Relaxed structures from a DFT study of these cases:
- bulk wurtzite GaN; stress-free
- bulk tetragonal WSi2; stress-free
- a shorted capacitor of wurtzite GaN (0001) between WSi2(110) electrodes; 8 cation planes thick, tetragonal WSi2 strained to fit the film, abrupt single-domain model

They can include metastable forms, forms that only their symmetry keeps from distorting, and reference structures, such as a clean host or a free molecule. Many lattices were held, and may come from another functional. Learned potentials proposed many of the starting structures, and made any amorphous part.

A periodic stack of film and electrode (72 Ga, 72 N, 40 Si and 20 W atoms), relaxed in r2SCAN+rVV10 with its third lattice vector free:
204
Lattice="9.5438 0 0 -4.7719 8.2652 0 -4.419 2.5825 32.3006" pbc="T T T"
Ga 3.236 0.028 0.05
Ga 4.794 2.851 0.142
Ga 1.683 8.229 0.146
Ga -1.577 2.757 0.171
N 3.155 5.497 1.826
N 1.585 2.752 1.875
N -3.185 5.533 1.899
N -0.005 5.51 1.915
N -4.76 8.254 1.881
N 4.775 2.781 2.047
N -1.568 8.285 1.975
N -1.574 2.765 2.059
N 1.61 8.259 2.051
Ga 4.745 6.418 2.537
Ga 1.583 0.922 2.567
Ga 4.787 0.932 2.642
Ga 7.992 0.902 2.632
Ga 0.032 3.689 2.605
Ga 3.153 3.692 2.575
Ga 6.368 3.719 2.632
Ga -1.595 6.433 2.58
Ga 1.595 6.402 2.587
N 1.582 0.924 4.515
N 0.008 3.682 4.541
N 3.164 3.682 4.523
N -1.595 6.432 4.524
N 1.587 6.421 4.531
N 4.756 6.427 4.497
N 4.771 0.925 4.569
N 7.962 0.919 4.56
N 6.363 3.691 4.56
Ga -1.587 2.764 5.184
Ga 1.588 2.755 5.186
Ga 4.761 2.771 5.18
Ga -3.193 5.53 5.179
Ga -0.005 5.516 5.185
Ga 3.175 5.512 5.181
Ga -4.769 8.258 5.18
Ga -1.6 8.27 5.175
Ga 1.592 8.261 5.185
N -1.6 2.762 7.125
N 1.579 2.758 7.125
N 4.758 2.765 7.124
N -3.196 5.522 7.12
N -0.014 5.517 7.124
N 3.17 5.516 7.123
N -4.779 8.265 7.121
N -1.605 8.27 7.118
N 1.582 8.267 7.127
Ga 1.579 0.921 7.773
Ga 4.759 0.925 7.765
Ga 7.945 0.924 7.767
Ga -0.012 3.68 7.772
Ga 3.167 3.68 7.774
Ga 6.35 3.682 7.767
Ga -1.606 6.436 7.77
Ga 1.578 6.432 7.774
Ga 4.759 6.433 7.777
N 1.572 0.92 9.715
N 4.75 0.92 9.711
N 7.938 0.924 9.711
N -0.018 3.678 9.714
N 3.159 3.676 9.716
N 6.344 3.68 9.711
N -1.61 6.432 9.711
N 1.569 6.43 9.717
N 4.753 6.432 9.718
Ga -1.61 2.761 10.363
Ga 1.567 2.755 10.365
Ga 4.753 2.758 10.357
Ga -3.198 5.517 10.367
Ga -0.026 5.513 10.368
Ga 3.161 5.513 10.363
Ga -4.791 8.27 10.366
Ga -1.613 8.264 10.367
Ga 1.573 8.27 10.355
N 1.569 2.749 12.309
N -1.602 2.76 12.309
N 4.76 2.755 12.301
N -3.189 5.515 12.31
N -0.025 5.51 12.312
N 3.168 5.51 12.306
N -4.782 8.266 12.309
N -1.609 8.255 12.312
N 1.58 8.268 12.299
Ga 3.162 3.668 12.94
Ga 1.568 6.427 12.942
Ga -0.018 9.178 12.941
Ga -3.193 3.681 12.953
Ga -0.013 3.678 12.971
Ga -4.779 6.429 12.954
Ga -1.607 6.426 13
Ga -6.371 9.188 12.952
Ga -3.191 9.179 12.97
N -3.19 3.681 14.897
N -0.006 3.681 14.921
N 3.158 3.658 14.881
N -4.772 6.424 14.897
N 1.568 6.425 14.877
N -6.36 9.189 14.899
N -3.182 9.174 14.921
N -0.017 9.169 14.877
N -1.605 6.42 14.958
Ga 4.763 2.741 15.497
Ga 3.164 5.509 15.489
Ga 1.579 8.261 15.508
Ga 1.572 2.744 15.558
Ga -1.604 2.767 15.552
Ga -3.206 5.5 15.619
Ga 0.004 5.515 15.61
Ga -4.773 8.253 15.556
Ga -1.589 8.265 15.605
N 4.757 2.741 17.425
N 3.167 5.486 17.405
N 1.605 8.269 17.431
N 1.579 2.743 17.54
N -1.594 2.78 17.501
N -4.759 8.247 17.509
N -3.221 5.491 17.579
N 0.039 5.527 17.563
N -1.561 8.286 17.556
Ga 3.201 3.679 18.07
Ga -6.362 9.185 18.085
Ga -3.234 3.621 18.229
Ga -0.007 3.685 18.233
Ga -4.864 6.404 18.23
Ga 1.676 6.466 18.202
Ga -3.179 9.168 18.233
Ga 0.071 9.212 18.198
Ga -1.594 6.427 18.305
Si 3.147 3.718 20.544
Si -6.408 9.281 20.505
Si -1.596 3.738 20.608
Si -4.036 5.115 20.623
Si -3.944 7.831 20.605
Si 0.705 7.753 20.555
Si -1.68 9.227 20.637
Si 0.702 5.09 20.651
W 3.132 6.455 20.749
W 0.753 2.347 20.794
W 5.521 2.353 20.753
W -1.634 6.454 20.899
Si -5.201 7.264 22.748
W 1.944 8.552 22.7
Si -5.233 9.802 22.747
Si -2.801 3.128 22.761
Si 1.948 3.133 22.775
W -0.45 4.39 22.836
W 4.306 4.39 22.775
Si -2.875 5.662 22.834
Si 1.933 5.667 22.779
Si -0.407 7.274 22.825
W -2.832 8.541 22.824
Si -0.483 9.829 22.764
W -1.638 2.317 24.899
W 3.119 2.352 24.92
W -4.055 6.469 24.923
W 0.773 6.465 24.927
Si -6.424 7.826 24.941
Si 0.775 9.205 24.944
Si -4.052 3.734 24.966
Si 0.731 3.694 25.026
Si -1.623 5.061 24.99
Si 3.154 5.105 25.014
Si -1.654 7.873 24.983
Si -4.036 9.258 24.969
Si -2.878 2.833 27.06
W -0.501 4.418 27.146
W 4.379 4.383 27.142
Si -2.785 5.983 27.064
W 1.932 8.533 27.081
W -2.833 8.552 27.089
Si -0.359 7.08 27.153
Si -0.517 9.981 27.15
Si 1.935 3.068 27.308
Si 1.953 5.737 27.311
Si -5.198 7.197 27.307
Si -5.25 9.876 27.317
Si -2.819 4.404 28.785
Si -1.549 7.922 29.145
Si 0.658 9.145 29.175
W -3.747 6.607 29.349
W 0.722 6.578 29.378
W -6.697 10.461 29.365
W -1.606 10.497 29.375
Si -5.077 4.423 29.921
Si -6.261 6.734 29.941
Si -0.595 4.388 29.953
Si -4.173 10.334 29.965
Si 1.942 4.406 30.144
N -2.964 7.113 31.446
N -7.452 9.999 31.508
N -4.488 4.378 31.648
N 0.381 7.151 31.572
N -1.259 9.949 31.569
N -1.151 4.47 31.686
N -6.06 7.146 31.693
N -4.34 9.952 31.726
N 1.947 4.417 31.928
Ga -1.287 8.061 32.096
Ga -2.845 5.332 32.195
Ga -7.629 8.16 32.22
Ga 0.396 10.78 32.191
Ga -4.424 8.071 32.26
